Relaxed crystal structures

Pt2Sb (Pnma), relaxed in r2SCAN:
{"group": "Pnma", "cell": {"a": 6.49, "b": 3.69, "c": 9.069}, "sites": [["Pt", "4c", 0.0941, 0.25, 0.1769], ["Pt", "4c", 0.0853, 0.25, 0.6062], ["Sb", "4c", 0.688, 0.25, 0.6032]]}

RhIrSb (Pnma), relaxed in r2SCAN:
{"group": "Pnma", "cell": {"a": 5.94, "b": 4.136, "c": 8.001}, "sites": [["Rh", "4c", 0.0519, 0.25, 0.1962], ["Ir", "4c", 0.1462, 0.25, 0.5706], ["Sb", "4c", 0.7125, 0.25, 0.6092]]}

RhIrSb (Pnma), relaxed in r2SCAN:
{"group": "Pnma", "cell": {"a": 5.635, "b": 4.236, "c": 8.118}, "sites": [["Ir", "4c", 0.0361, 0.25, 0.2041], ["Rh", "4c", 0.1598, 0.25, 0.5734], ["Sb", "4c", 0.7062, 0.25, 0.6022]]}

GaSbTe (Pnma), relaxed in r2SCAN:
{"group": "Pnma", "cell": {"a": 21.392, "b": 4.151, "c": 4.48}, "sites": [["Ga", "4c", 0.1159, 0.25, 0.595], ["Te", "4c", 0.3185, 0.25, -0.0479], ["Sb", "4c", 0.0425, 0.25, 0.0761]]}

GaSbTe (Pnma), relaxed in r2SCAN:
{"group": "Pnma", "cell": {"a": 16.387, "b": 4.153, "c": 5.549}, "sites": [["Ga", "4c", 0.172, 0.25, 0.879], ["Te", "4c", 0.3216, 0.25, 0.0708], ["Sb", "4c", 0.0361, 0.25, 0.1451]]}

ZnSbTe (Pnma), relaxed in r2SCAN:
{"group": "Pnma", "cell": {"a": 15.359, "b": 4.18, "c": 5.678}, "sites": [["Zn", "4c", 0.1895, 0.25, 0.7454], ["Te", "4c", 0.3385, 0.25, -0.0334], ["Sb", "4c", 0.0578, 0.25, 0.0569]]}

RhSbTe (Pnma), relaxed in r2SCAN:
{"group": "Pnma", "cell": {"a": 13.167, "b": 4.02, "c": 5.458}, "sites": [["Rh", "4c", 0.1347, 0.25, 0.9251], ["Sb", "4c", 0.8085, 0.25, 0.3513], ["Te", "4c", 0.9344, 0.25, 0.7918]]}

AuSbTe (Pnma), relaxed in r2SCAN:
{"group": "Pnma", "cell": {"a": 16.33, "b": 4.145, "c": 5.17}, "sites": [["Au", "4c", 0.142, 0.25, 0.0016], ["Sb", "4c", 0.8129, 0.25, 0.3025], ["Te", "4c", 0.9255, 0.25, 0.7216]]}

RuSbTe (Pnma), relaxed in r2SCAN:
{"group": "Pnma", "cell": {"a": 13.342, "b": 3.724, "c": 5.73}, "sites": [["Ru", "4c", 0.1323, 0.25, 0.9199], ["Sb", "4c", 0.8036, 0.25, 0.3719], ["Te", "4c", 0.937, 0.25, 0.793]]}

PtSbAs (Pnma), relaxed in r2SCAN:
{"group": "Pnma", "cell": {"a": 12.707, "b": 3.992, "c": 5.297}, "sites": [["Pt", "4c", 0.1282, 0.25, 0.8983], ["Sb", "4c", 0.821, 0.25, 0.4086], ["As", "4c", 0.9305, 0.25, 0.8369]]}

PtSbAs (Pnma), relaxed in r2SCAN:
{"group": "Pnma", "cell": {"a": 12.751, "b": 4.008, "c": 5.179}, "sites": [["Pt", "4c", 0.1384, 0.25, 0.8984], ["As", "4c", 0.8125, 0.25, 0.3802], ["Sb", "4c", 0.929, 0.25, 0.8061]]}

PtSbAs (Pnma), relaxed in LDA:
{"group": "Pnma", "cell": {"a": 12.623, "b": 3.975, "c": 5.078}, "sites": [["Pt", "4c", 0.1391, 0.25, 0.9094], ["As", "4c", 0.8115, 0.25, 0.3652], ["Sb", "4c", 0.9312, 0.25, 0.795]]}
